Relaxed structures from a DFT study of an adlayer of cod on Cu(111)

They can include metastable forms and reference structures, such as a clean host or a free molecule. Learned potentials proposed many of the starting structures, and made any amorphous part.

A slab (C8Cu100H12), relaxed in rev-vdW-DF2 with the first 50 atoms held:
120
Lattice="12.7551 0 0 -6.3776 11.0463 0 0 0 25" pbc="T T F"
Cu 1.275 0.736 6
Cu 3.826 0.736 6
Cu 6.378 0.736 6
Cu 8.929 0.736 6
Cu 11.48 0.736 6
Cu 0 2.946 6
Cu 2.551 2.946 6
Cu 5.102 2.946 6
Cu 7.653 2.946 6
Cu 10.204 2.946 6
Cu -1.276 5.155 6
Cu 1.275 5.155 6
Cu 3.826 5.155 6
Cu 6.378 5.155 6
Cu 8.929 5.155 6
Cu -2.551 7.364 6
Cu 0 7.364 6
Cu 2.551 7.364 6
Cu 5.102 7.364 6
Cu 7.653 7.364 6
Cu -3.827 9.573 6
Cu -1.276 9.573 6
Cu 1.275 9.573 6
Cu 3.826 9.573 6
Cu 6.378 9.573 6
Cu 0 0 8.083
Cu 2.551 0 8.083
Cu 5.102 0 8.083
Cu 7.653 0 8.083
Cu 10.204 0 8.083
Cu -1.276 2.209 8.083
Cu 1.276 2.209 8.083
Cu 3.826 2.209 8.083
Cu 6.378 2.209 8.083
Cu 8.929 2.209 8.083
Cu -2.551 4.418 8.083
Cu 0 4.418 8.083
Cu 2.551 4.418 8.083
Cu 5.102 4.418 8.083
Cu 7.653 4.418 8.083
Cu -3.827 6.628 8.083
Cu -1.276 6.628 8.083
Cu 1.275 6.628 8.083
Cu 3.826 6.628 8.083
Cu 6.378 6.628 8.083
Cu -5.102 8.837 8.083
Cu -2.551 8.837 8.083
Cu 0 8.837 8.083
Cu 2.551 8.837 8.083
Cu 5.102 8.837 8.083
Cu 7.653 1.477 10.146
Cu 10.199 1.478 10.146
Cu -1.28 3.684 10.15
Cu 1.27 3.686 10.147
Cu 3.824 3.685 10.145
Cu 6.38 3.685 10.145
Cu 5.101 5.893 10.15
Cu -3.828 8.101 10.147
Cu 6.376 8.099 10.145
Cu -0.001 10.309 10.148
Cu 5.097 10.312 10.144
Cu 0.004 1.472 10.16
Cu 2.55 1.469 10.177
Cu 5.094 1.47 10.157
Cu 8.928 3.685 10.151
Cu -2.553 5.892 10.152
Cu -0.004 5.894 10.152
Cu 2.548 5.894 10.151
Cu 7.652 5.892 10.15
Cu -1.278 8.101 10.15
Cu 1.273 8.101 10.153
Cu 3.824 8.101 10.152
Cu -5.103 10.318 10.161
Cu -2.551 10.317 10.161
Cu 2.548 10.312 10.152
Cu 6.387 0.736 12.195
Cu 8.924 0.741 12.217
Cu 11.461 0.74 12.196
Cu -0.01 2.957 12.21
Cu 2.542 2.968 12.198
Cu 5.105 2.958 12.187
Cu 7.65 2.95 12.214
Cu 10.198 2.95 12.216
Cu -1.282 5.159 12.218
Cu 1.268 5.164 12.216
Cu 3.824 5.164 12.211
Cu 6.374 5.159 12.215
Cu 8.923 5.159 12.217
Cu -2.555 7.364 12.216
Cu -0.004 7.367 12.218
Cu 2.547 7.367 12.217
Cu 5.097 7.366 12.216
Cu 7.647 7.365 12.211
Cu -3.827 9.563 12.201
Cu -1.273 9.571 12.212
Cu 1.273 9.574 12.217
Cu 3.819 9.575 12.215
Cu 6.362 9.569 12.189
Cu 1.269 0.745 12.26
Cu 3.825 0.736 12.261
H 4.95 2.057 14.56
H 6.564 10.677 14.566
H 2.869 3.279 14.697
H -4.115 9.449 14.7
H 0.083 1.893 14.984
H -1.321 10.841 14.973
C 1.012 0.047 15.164
C 4.126 1.64 15.159
C 4.202 0.321 15.416
C 0.937 1.365 15.425
C 3.137 2.676 15.593
C -4.376 10.055 15.595
C 1.842 2.215 16.279
H 3.658 3.393 16.256
H -4.895 9.341 16.263
C -3.076 10.514 16.273
H 1.284 3.122 16.563
H -2.518 9.607 16.552
H 2.084 1.705 17.222
H -3.312 11.022 17.218

A slab (C8Cu100H12), relaxed in rev-vdW-DF2 with the first 50 atoms held:
120
Lattice="12.7551 0 0 -6.3776 11.0463 0 0 0 25" pbc="T T F"
Cu 1.275 0.736 6
Cu 3.826 0.736 6
Cu 6.378 0.736 6
Cu 8.929 0.736 6
Cu 11.48 0.736 6
Cu 0 2.946 6
Cu 2.551 2.946 6
Cu 5.102 2.946 6
Cu 7.653 2.946 6
Cu 10.204 2.946 6
Cu -1.276 5.155 6
Cu 1.275 5.155 6
Cu 3.826 5.155 6
Cu 6.378 5.155 6
Cu 8.929 5.155 6
Cu -2.551 7.364 6
Cu 0 7.364 6
Cu 2.551 7.364 6
Cu 5.102 7.364 6
Cu 7.653 7.364 6
Cu -3.827 9.573 6
Cu -1.276 9.573 6
Cu 1.275 9.573 6
Cu 3.826 9.573 6
Cu 6.378 9.573 6
Cu 0 0 8.083
Cu 2.551 0 8.083
Cu 5.102 0 8.083
Cu 7.653 0 8.083
Cu 10.204 0 8.083
Cu -1.276 2.209 8.083
Cu 1.276 2.209 8.083
Cu 3.826 2.209 8.083
Cu 6.378 2.209 8.083
Cu 8.929 2.209 8.083
Cu -2.551 4.418 8.083
Cu 0 4.418 8.083
Cu 2.551 4.418 8.083
Cu 5.102 4.418 8.083
Cu 7.653 4.418 8.083
Cu -3.827 6.628 8.083
Cu -1.276 6.628 8.083
Cu 1.275 6.628 8.083
Cu 3.826 6.628 8.083
Cu 6.378 6.628 8.083
Cu -5.102 8.837 8.083
Cu -2.551 8.837 8.083
Cu 0 8.837 8.083
Cu 2.551 8.837 8.083
Cu 5.102 8.837 8.083
Cu 2.552 1.474 10.148
Cu 10.201 1.474 10.145
Cu 8.923 3.686 10.147
Cu 2.551 5.893 10.146
Cu -3.833 8.103 10.146
Cu -1.28 8.104 10.145
Cu 1.276 8.103 10.146
Cu 3.827 8.102 10.149
Cu -5.105 10.309 10.147
Cu 2.549 10.31 10.15
Cu 5.101 10.308 10.145
Cu -0.001 1.481 10.157
Cu 5.101 1.474 10.153
Cu 7.65 1.474 10.151
Cu -1.272 3.686 10.177
Cu 1.27 3.678 10.16
Cu 3.825 3.684 10.15
Cu 6.374 3.684 10.152
Cu -2.548 5.888 10.161
Cu -0.007 5.889 10.16
Cu 5.101 5.893 10.152
Cu 7.65 5.894 10.15
Cu 6.375 8.101 10.152
Cu -2.554 10.312 10.152
Cu -0.002 10.312 10.152
Cu 1.281 0.729 12.197
Cu 3.825 0.738 12.217
Cu 6.373 0.739 12.217
Cu 8.92 0.736 12.211
Cu 11.471 0.729 12.189
Cu 2.555 2.944 12.212
Cu 5.098 2.948 12.218
Cu 7.642 2.948 12.216
Cu 10.181 2.945 12.198
Cu 1.287 5.159 12.197
Cu 3.826 5.158 12.215
Cu 6.372 5.159 12.218
Cu 8.916 5.159 12.211
Cu -2.564 7.378 12.197
Cu -0.004 7.38 12.19
Cu 2.548 7.37 12.21
Cu 5.097 7.367 12.217
Cu 7.646 7.367 12.216
Cu -3.832 9.576 12.217
Cu -1.281 9.579 12.215
Cu 1.272 9.577 12.216
Cu 3.821 9.575 12.215
Cu 6.372 9.575 12.214
Cu 0.001 2.948 12.26
Cu -1.284 5.159 12.261
H -0.669 1.386 14.568
H -0.595 6.743 14.567
H 10.072 2.719 14.685
H 1.418 5.406 14.691
H 1.407 2.29 14.989
H -2.672 5.843 14.98
C -0.661 2.313 15.162
C -0.606 5.816 15.16
C 0.555 2.827 15.424
C -1.823 5.303 15.417
C 10.725 2.746 15.585
C 0.761 5.382 15.588
H 10.306 1.964 16.246
H 1.179 6.166 16.25
C 0.919 4.017 16.275
C -2.192 4.114 16.267
H 9.502 4.214 16.545
H 1.978 3.917 16.56
H 0.353 4.011 17.218
H -1.634 4.122 17.214

A slab (C8Cu100H12), relaxed in rev-vdW-DF2 with the first 50 atoms held:
120
Lattice="12.7551 0 0 -6.3776 11.0463 0 0 0 25" pbc="T T F"
Cu 1.275 0.736 6
Cu 3.826 0.736 6
Cu 6.378 0.736 6
Cu 8.929 0.736 6
Cu 11.48 0.736 6
Cu 0 2.946 6
Cu 2.551 2.946 6
Cu 5.102 2.946 6
Cu 7.653 2.946 6
Cu 10.204 2.946 6
Cu -1.276 5.155 6
Cu 1.275 5.155 6
Cu 3.826 5.155 6
Cu 6.378 5.155 6
Cu 8.929 5.155 6
Cu -2.551 7.364 6
Cu 0 7.364 6
Cu 2.551 7.364 6
Cu 5.102 7.364 6
Cu 7.653 7.364 6
Cu -3.827 9.573 6
Cu -1.276 9.573 6
Cu 1.275 9.573 6
Cu 3.826 9.573 6
Cu 6.378 9.573 6
Cu 0 0 8.083
Cu 2.551 0 8.083
Cu 5.102 0 8.083
Cu 7.653 0 8.083
Cu 10.204 0 8.083
Cu -1.276 2.209 8.083
Cu 1.276 2.209 8.083
Cu 3.826 2.209 8.083
Cu 6.378 2.209 8.083
Cu 8.929 2.209 8.083
Cu -2.551 4.418 8.083
Cu 0 4.418 8.083
Cu 2.551 4.418 8.083
Cu 5.102 4.418 8.083
Cu 7.653 4.418 8.083
Cu -3.827 6.628 8.083
Cu -1.276 6.628 8.083
Cu 1.275 6.628 8.083
Cu 3.826 6.628 8.083
Cu 6.378 6.628 8.083
Cu -5.102 8.837 8.083
Cu -2.551 8.837 8.083
Cu 0 8.837 8.083
Cu 2.551 8.837 8.083
Cu 5.102 8.837 8.083
Cu -0.003 1.474 10.145
Cu 5.103 1.474 10.148
Cu -1.281 3.685 10.147
Cu -2.555 5.894 10.15
Cu 5.102 5.893 10.146
Cu -1.282 8.103 10.146
Cu 1.271 8.104 10.144
Cu 3.827 8.103 10.146
Cu 6.377 8.102 10.15
Cu -5.103 10.307 10.145
Cu -2.555 10.308 10.147
Cu 5.1 10.31 10.15
Cu 2.55 1.481 10.157
Cu 7.652 1.474 10.153
Cu 10.201 1.474 10.151
Cu 1.279 3.685 10.177
Cu 3.821 3.679 10.161
Cu 6.377 3.685 10.15
Cu 8.925 3.684 10.152
Cu 0.003 5.888 10.161
Cu 2.543 5.888 10.16
Cu 7.652 5.893 10.152
Cu -3.83 8.1 10.151
Cu -0.003 10.312 10.152
Cu 2.549 10.312 10.151
Cu 1.267 0.728 12.188
Cu 3.832 0.729 12.196
Cu 6.376 0.738 12.217
Cu 8.924 0.739 12.217
Cu 11.471 0.735 12.212
Cu -0.023 2.944 12.198
Cu 5.106 2.944 12.211
Cu 7.649 2.948 12.218
Cu 10.194 2.948 12.216
Cu -1.289 5.158 12.21
Cu 3.837 5.16 12.198
Cu 6.377 5.158 12.215
Cu 8.923 5.159 12.218
Cu -2.558 7.367 12.216
Cu -0.013 7.378 12.196
Cu 2.547 7.38 12.189
Cu 5.099 7.37 12.21
Cu 7.648 7.367 12.217
Cu -3.832 9.575 12.214
Cu -1.281 9.575 12.217
Cu 1.271 9.579 12.215
Cu 3.823 9.577 12.216
Cu 6.372 9.575 12.215
Cu 2.552 2.948 12.26
Cu 1.266 5.158 12.261
H 1.974 1.365 14.564
H 1.824 6.72 14.566
H -0.097 2.606 14.698
H 3.896 5.481 14.697
H 4.012 2.359 14.974
H -0.213 5.725 14.978
C 1.946 2.291 15.159
C 1.853 5.793 15.16
C 3.139 2.858 15.415
C 0.661 5.226 15.418
C 0.562 2.664 15.592
C 3.238 5.42 15.591
H 0.184 1.866 16.259
C 0.346 4.025 16.273
C 3.455 4.059 16.27
H 3.615 6.217 16.26
H 4.518 4.003 16.552
H -0.717 4.08 16.555
H 2.894 4.024 17.214
H 0.909 4.059 17.216

A slab (C8Cu100H12), relaxed in rev-vdW-DF2 with the first 50 atoms held:
120
Lattice="12.7551 0 0 -6.3776 11.0463 0 0 0 25" pbc="T T F"
Cu 1.275 0.736 6
Cu 3.826 0.736 6
Cu 6.378 0.736 6
Cu 8.929 0.736 6
Cu 11.48 0.736 6
Cu 0 2.946 6
Cu 2.551 2.946 6
Cu 5.102 2.946 6
Cu 7.653 2.946 6
Cu 10.204 2.946 6
Cu -1.276 5.155 6
Cu 1.275 5.155 6
Cu 3.826 5.155 6
Cu 6.378 5.155 6
Cu 8.929 5.155 6
Cu -2.551 7.364 6
Cu 0 7.364 6
Cu 2.551 7.364 6
Cu 5.102 7.364 6
Cu 7.653 7.364 6
Cu -3.827 9.573 6
Cu -1.276 9.573 6
Cu 1.275 9.573 6
Cu 3.826 9.573 6
Cu 6.378 9.573 6
Cu 0 0 8.083
Cu 2.551 0 8.083
Cu 5.102 0 8.083
Cu 7.653 0 8.083
Cu 10.204 0 8.083
Cu -1.276 2.209 8.083
Cu 1.276 2.209 8.083
Cu 3.826 2.209 8.083
Cu 6.378 2.209 8.083
Cu 8.929 2.209 8.083
Cu -2.551 4.418 8.083
Cu 0 4.418 8.083
Cu 2.551 4.418 8.083
Cu 5.102 4.418 8.083
Cu 7.653 4.418 8.083
Cu -3.827 6.628 8.083
Cu -1.276 6.628 8.083
Cu 1.275 6.628 8.083
Cu 3.826 6.628 8.083
Cu 6.378 6.628 8.083
Cu -5.102 8.837 8.083
Cu -2.551 8.837 8.083
Cu 0 8.837 8.083
Cu 2.551 8.837 8.083
Cu 5.102 8.837 8.083
Cu -0.002 1.47 10.145
Cu 2.549 1.47 10.146
Cu 10.203 1.472 10.149
Cu 3.827 3.683 10.146
Cu 8.926 3.681 10.149
Cu 5.103 5.895 10.146
Cu 7.65 5.894 10.147
Cu -3.831 8.102 10.146
Cu -1.276 8.101 10.147
Cu 1.277 8.102 10.146
Cu 3.826 8.101 10.149
Cu -5.104 10.307 10.149
Cu 5.101 1.473 10.152
Cu 7.651 1.473 10.152
Cu -1.281 3.688 10.159
Cu 1.273 3.688 10.159
Cu 6.377 3.683 10.152
Cu -2.547 5.888 10.158
Cu -0.002 5.885 10.177
Cu 2.543 5.889 10.161
Cu 6.375 8.102 10.151
Cu -2.553 10.31 10.151
Cu 0 10.311 10.151
Cu 2.551 10.311 10.15
Cu 5.1 10.309 10.151
Cu 1.271 0.733 12.208
Cu 3.823 0.736 12.216
Cu 6.373 0.738 12.216
Cu 8.923 0.737 12.217
Cu 11.472 0.733 12.214
Cu -0.015 2.931 12.194
Cu 2.556 2.939 12.191
Cu 5.1 2.947 12.216
Cu 7.646 2.946 12.217
Cu 10.19 2.941 12.212
Cu 3.835 5.159 12.199
Cu 6.373 5.158 12.217
Cu 8.912 5.154 12.2
Cu -2.561 7.373 12.192
Cu 0.005 7.382 12.199
Cu 2.552 7.373 12.21
Cu 5.099 7.368 12.215
Cu 7.648 7.367 12.215
Cu -3.832 9.576 12.217
Cu -1.28 9.579 12.213
Cu 1.274 9.58 12.215
Cu 3.823 9.575 12.217
Cu 6.373 9.575 12.216
Cu -1.282 5.15 12.26
Cu 1.277 5.155 12.26
H 2.265 3.453 14.562
H -2.159 6.511 14.575
H 0.075 7.432 14.649
H 0.019 2.55 14.679
H 10.195 4.287 15.01
H 2.678 5.682 14.951
C 1.501 3.986 15.15
C -1.386 5.989 15.161
C -1.633 4.695 15.432
C 1.754 5.286 15.391
C 0.375 3.099 15.579
C -0.256 6.885 15.56
H 0.791 2.306 16.23
C 0.977 6.266 16.235
H -0.661 7.679 16.217
C -0.837 3.733 16.278
H 1.654 7.095 16.495
H -1.508 2.912 16.575
H -0.515 4.21 17.214
H 0.684 5.808 17.19

A slab (C8Cu100H12), relaxed in rev-vdW-DF2 with the first 50 atoms held:
120
Lattice="12.7551 0 0 -6.3776 11.0463 0 0 0 25" pbc="T T F"
Cu 1.275 0.736 6
Cu 3.826 0.736 6
Cu 6.378 0.736 6
Cu 8.929 0.736 6
Cu 11.48 0.736 6
Cu 0 2.946 6
Cu 2.551 2.946 6
Cu 5.102 2.946 6
Cu 7.653 2.946 6
Cu 10.204 2.946 6
Cu -1.276 5.155 6
Cu 1.275 5.155 6
Cu 3.826 5.155 6
Cu 6.378 5.155 6
Cu 8.929 5.155 6
Cu -2.551 7.364 6
Cu 0 7.364 6
Cu 2.551 7.364 6
Cu 5.102 7.364 6
Cu 7.653 7.364 6
Cu -3.827 9.573 6
Cu -1.276 9.573 6
Cu 1.275 9.573 6
Cu 3.826 9.573 6
Cu 6.378 9.573 6
Cu 0 0 8.083
Cu 2.551 0 8.083
Cu 5.102 0 8.083
Cu 7.653 0 8.083
Cu 10.204 0 8.083
Cu -1.276 2.209 8.083
Cu 1.276 2.209 8.083
Cu 3.826 2.209 8.083
Cu 6.378 2.209 8.083
Cu 8.929 2.209 8.083
Cu -2.551 4.418 8.083
Cu 0 4.418 8.083
Cu 2.551 4.418 8.083
Cu 5.102 4.418 8.083
Cu 7.653 4.418 8.083
Cu -3.827 6.628 8.083
Cu -1.276 6.628 8.083
Cu 1.275 6.628 8.083
Cu 3.826 6.628 8.083
Cu 6.378 6.628 8.083
Cu -5.102 8.837 8.083
Cu -2.551 8.837 8.083
Cu 0 8.837 8.083
Cu 2.551 8.837 8.083
Cu 5.102 8.837 8.083
Cu 0 1.476 10.149
Cu 2.55 1.474 10.15
Cu 10.2 1.476 10.149
Cu 3.826 3.681 10.145
Cu 6.374 3.681 10.145
Cu 2.548 5.892 10.147
Cu 7.653 5.894 10.146
Cu -3.829 8.104 10.147
Cu 1.271 8.105 10.145
Cu -5.103 10.31 10.146
Cu -2.552 10.312 10.15
Cu 2.545 10.313 10.144
Cu 5.101 10.313 10.146
Cu 5.1 1.472 10.15
Cu 7.649 1.475 10.15
Cu -1.277 3.684 10.152
Cu 1.273 3.683 10.151
Cu 8.926 3.683 10.15
Cu -2.551 5.894 10.15
Cu -0.003 5.893 10.152
Cu 5.098 5.907 10.175
Cu -1.277 8.104 10.151
Cu 3.836 8.094 10.176
Cu 6.358 8.093 10.18
Cu -0.005 10.313 10.151
Cu 1.273 0.744 12.211
Cu 3.822 0.74 12.216
Cu 6.372 0.74 12.217
Cu 8.92 0.746 12.214
Cu 11.475 0.751 12.206
Cu 2.545 2.945 12.216
Cu 5.097 2.946 12.211
Cu 7.65 2.946 12.216
Cu -0.004 2.95 12.216
Cu 10.2 2.95 12.218
Cu 3.809 5.139 12.193
Cu 6.387 5.144 12.189
Cu -1.279 5.159 12.217
Cu 1.267 5.156 12.217
Cu 8.931 5.156 12.21
Cu -2.553 7.368 12.213
Cu -0.009 7.369 12.218
Cu 2.524 7.365 12.193
Cu 7.658 7.369 12.199
Cu -3.827 9.581 12.208
Cu -1.281 9.578 12.217
Cu 1.267 9.58 12.211
Cu 3.814 9.599 12.187
Cu 6.378 9.588 12.199
Cu 5.088 7.363 12.355
H 6.51 9.55 14.645
H 3.97 9.771 14.642
H 6.819 5.413 14.732
H 4.505 5.691 14.704
H 3.292 7.538 14.679
H 7.638 7.829 14.677
C 5.083 6.583 14.99
C 4.338 7.719 14.972
C 6.462 6.186 15.442
C 4.52 9.153 15.385
C 7.567 7.235 15.611
C 5.92 9.751 15.562
H 5.813 10.846 15.618
H 8.526 6.7 15.703
H 3.947 9.284 16.325
H 6.33 5.642 16.399
C 7.364 8.124 16.799
C 6.631 9.243 16.778
H 7.821 7.804 17.74
H 6.503 9.815 17.702

A slab (C16Cu100H24), relaxed in rev-vdW-DF2 with the first 50 atoms held:
140
Lattice="12.7551 0 0 -6.3776 11.0463 0 0 0 25" pbc="T T F"
Cu 1.275 0.736 6
Cu 3.826 0.736 6
Cu 6.378 0.736 6
Cu 8.929 0.736 6
Cu 11.48 0.736 6
Cu 0 2.946 6
Cu 2.551 2.946 6
Cu 5.102 2.946 6
Cu 7.653 2.946 6
Cu 10.204 2.946 6
Cu -1.276 5.155 6
Cu 1.275 5.155 6
Cu 3.826 5.155 6
Cu 6.378 5.155 6
Cu 8.929 5.155 6
Cu -2.551 7.364 6
Cu 0 7.364 6
Cu 2.551 7.364 6
Cu 5.102 7.364 6
Cu 7.653 7.364 6
Cu -3.827 9.573 6
Cu -1.276 9.573 6
Cu 1.275 9.573 6
Cu 3.826 9.573 6
Cu 6.378 9.573 6
Cu 0 0 8.083
Cu 2.551 0 8.083
Cu 5.102 0 8.083
Cu 7.653 0 8.083
Cu 10.204 0 8.083
Cu -1.276 2.209 8.083
Cu 1.276 2.209 8.083
Cu 3.826 2.209 8.083
Cu 6.378 2.209 8.083
Cu 8.929 2.209 8.083
Cu -2.551 4.418 8.083
Cu 0 4.418 8.083
Cu 2.551 4.418 8.083
Cu 5.102 4.418 8.083
Cu 7.653 4.418 8.083
Cu -3.827 6.628 8.083
Cu -1.276 6.628 8.083
Cu 1.275 6.628 8.083
Cu 3.826 6.628 8.083
Cu 6.378 6.628 8.083
Cu -5.102 8.837 8.083
Cu -2.551 8.837 8.083
Cu 0 8.837 8.083
Cu 2.551 8.837 8.083
Cu 5.102 8.837 8.083
Cu 7.652 1.474 10.146
Cu 10.2 1.474 10.146
Cu 1.272 3.684 10.146
Cu 3.822 3.685 10.147
Cu 6.376 3.684 10.145
Cu 5.096 5.895 10.147
Cu -3.831 8.1 10.143
Cu -1.279 8.101 10.148
Cu 6.373 8.099 10.147
Cu -0.001 10.308 10.148
Cu 5.097 10.309 10.148
Cu 0.002 1.47 10.156
Cu 2.55 1.469 10.171
Cu 5.095 1.47 10.155
Cu -1.277 3.685 10.152
Cu 8.927 3.685 10.156
Cu -2.555 5.889 10.16
Cu -0.006 5.892 10.155
Cu 2.548 5.894 10.15
Cu 7.651 5.89 10.151
Cu 1.274 8.101 10.15
Cu 3.823 8.101 10.153
Cu -5.105 10.314 10.157
Cu -2.551 10.315 10.158
Cu 2.548 10.308 10.15
Cu 1.269 0.737 12.246
Cu 3.824 0.733 12.249
Cu 6.382 0.734 12.2
Cu 8.925 0.735 12.211
Cu 11.467 0.736 12.206
Cu -0.001 2.945 12.207
Cu 7.642 2.945 12.204
Cu 10.203 2.942 12.204
Cu 2.541 2.96 12.206
Cu 5.098 2.954 12.194
Cu -1.284 5.154 12.225
Cu 1.272 5.16 12.213
Cu 3.819 5.16 12.217
Cu 6.361 5.163 12.204
Cu 8.915 5.157 12.226
Cu -2.56 7.37 12.208
Cu -0.004 7.369 12.211
Cu 2.544 7.367 12.219
Cu 5.094 7.367 12.219
Cu 7.644 7.366 12.21
Cu -3.827 9.564 12.198
Cu -1.274 9.57 12.214
Cu 1.272 9.574 12.22
Cu 3.819 9.575 12.22
Cu 6.363 9.569 12.199
H 4.776 2.023 14.629
H 7.497 3.034 14.635
H -0.754 5.693 14.663
H 6.767 10.096 14.652
H 2.574 2.983 14.822
H -3.793 9.131 14.787
H 9.585 1.889 14.883
H -2.838 6.837 14.912
H -1.211 10.836 15.034
H 0.016 1.272 15.09
H -0.535 3.441 15.059
H 7.267 5.289 15.062
C 4.03 1.511 15.256
C 8.257 3.481 15.296
C -1.517 5.243 15.318
C -5.233 10.595 15.277
C 4.271 0.212 15.508
C 0.915 0.844 15.551
C -1.373 3.932 15.571
C 8.108 4.79 15.559
C 2.928 2.418 15.71
C -4.122 9.683 15.693
C 9.281 2.491 15.764
C -2.544 6.226 15.79
C 1.712 1.791 16.412
H 8.789 1.766 16.44
C 10.549 3.034 16.448
H 3.365 3.192 16.371
H -4.543 8.902 16.356
C -2.885 10.297 16.37
C 8.937 5.675 16.454
H -2.057 6.941 16.482
H -2.213 9.465 16.639
H 11.162 2.163 16.734
H 1.051 2.618 16.716
H 8.319 6.538 16.747
H 2.03 1.304 17.344
H -3.176 10.764 17.321
H 10.284 3.533 17.389
H 9.196 5.163 17.391

A slab (C16Cu100H24), relaxed in rev-vdW-DF2 with the first 50 atoms held:
140
Lattice="12.7551 0 0 -6.3776 11.0463 0 0 0 25" pbc="T T F"
Cu 1.275 0.736 6
Cu 3.826 0.736 6
Cu 6.378 0.736 6
Cu 8.929 0.736 6
Cu 11.48 0.736 6
Cu 0 2.946 6
Cu 2.551 2.946 6
Cu 5.102 2.946 6
Cu 7.653 2.946 6
Cu 10.204 2.946 6
Cu -1.276 5.155 6
Cu 1.275 5.155 6
Cu 3.826 5.155 6
Cu 6.378 5.155 6
Cu 8.929 5.155 6
Cu -2.551 7.364 6
Cu 0 7.364 6
Cu 2.551 7.364 6
Cu 5.102 7.364 6
Cu 7.653 7.364 6
Cu -3.827 9.573 6
Cu -1.276 9.573 6
Cu 1.275 9.573 6
Cu 3.826 9.573 6
Cu 6.378 9.573 6
Cu 0 0 8.083
Cu 2.551 0 8.083
Cu 5.102 0 8.083
Cu 7.653 0 8.083
Cu 10.204 0 8.083
Cu -1.276 2.209 8.083
Cu 1.276 2.209 8.083
Cu 3.826 2.209 8.083
Cu 6.378 2.209 8.083
Cu 8.929 2.209 8.083
Cu -2.551 4.418 8.083
Cu 0 4.418 8.083
Cu 2.551 4.418 8.083
Cu 5.102 4.418 8.083
Cu 7.653 4.418 8.083
Cu -3.827 6.628 8.083
Cu -1.276 6.628 8.083
Cu 1.275 6.628 8.083
Cu 3.826 6.628 8.083
Cu 6.378 6.628 8.083
Cu -5.102 8.837 8.083
Cu -2.551 8.837 8.083
Cu 0 8.837 8.083
Cu 2.551 8.837 8.083
Cu 5.102 8.837 8.083
Cu -0.007 1.474 10.146
Cu -1.283 3.684 10.149
Cu 1.27 3.681 10.144
Cu 6.378 3.681 10.145
Cu -2.556 5.891 10.148
Cu -0.005 5.892 10.149
Cu 7.653 5.891 10.146
Cu -1.279 8.104 10.146
Cu 6.373 8.101 10.149
Cu -0.001 10.313 10.148
Cu 5.099 10.312 10.148
Cu 2.55 1.471 10.154
Cu 5.097 1.472 10.156
Cu 7.651 1.475 10.152
Cu 10.199 1.475 10.153
Cu 3.825 3.685 10.15
Cu 8.925 3.683 10.153
Cu 2.548 5.895 10.159
Cu 5.098 5.891 10.152
Cu -3.83 8.107 10.155
Cu 1.274 8.103 10.155
Cu 3.821 8.101 10.159
Cu -5.103 10.307 10.155
Cu -2.559 10.314 10.166
Cu 2.549 10.313 10.152
Cu 1.254 0.738 12.195
Cu 3.82 0.746 12.237
Cu 6.374 0.742 12.218
Cu 8.923 0.743 12.222
Cu 11.469 0.74 12.218
Cu -0.014 2.949 12.209
Cu 7.649 2.948 12.22
Cu 10.196 2.949 12.22
Cu 2.541 2.954 12.196
Cu 5.103 2.956 12.204
Cu 1.263 5.148 12.204
Cu -1.286 5.155 12.215
Cu 3.818 5.156 12.223
Cu 6.379 5.152 12.205
Cu 8.923 5.158 12.218
Cu -2.557 7.363 12.202
Cu -0.012 7.366 12.203
Cu 2.541 7.371 12.229
Cu 5.097 7.364 12.209
Cu 7.643 7.36 12.203
Cu -3.839 9.579 12.242
Cu -1.272 9.579 12.205
Cu 1.272 9.586 12.214
Cu 3.821 9.583 12.216
Cu 6.364 9.574 12.211
H 2.652 2.619 14.607
H 5.426 6.861 14.663
H 0.206 7.273 14.669
H -3.303 8.395 14.658
H 0.729 1.193 14.805
H 1.265 5.135 14.827
H -1.38 9.836 14.808
H 4.785 1.858 15.035
H 4.329 4.869 15.017
H 4.366 8.989 14.975
H 7.325 9.167 15.079
H 1.317 9.235 15.154
C 2.726 1.728 15.253
C 4.542 6.91 15.318
C 1.086 7.18 15.325
C -3.371 9.302 15.278
C 3.972 1.297 15.514
C 3.912 5.743 15.536
C -4.615 9.738 15.542
C 1.717 8.327 15.625
C 1.388 1.221 15.698
C 1.363 5.766 15.737
C -2.032 9.818 15.708
C 4.264 8.29 15.832
C 4.416 0.15 16.386
H 0.926 1.983 16.357
H 0.544 5.421 16.399
C 2.715 5.456 16.405
H -1.561 9.066 16.37
C -5.054 10.898 16.398
C 2.911 8.547 16.518
H 5.079 8.575 16.526
H 2.722 4.381 16.65
H 5.468 0.323 16.666
H -6.105 10.731 16.685
H 2.906 9.599 16.846
H 3.855 0.129 17.331
H -4.489 10.933 17.339
H 2.786 5.983 17.366
H 2.837 7.947 17.434
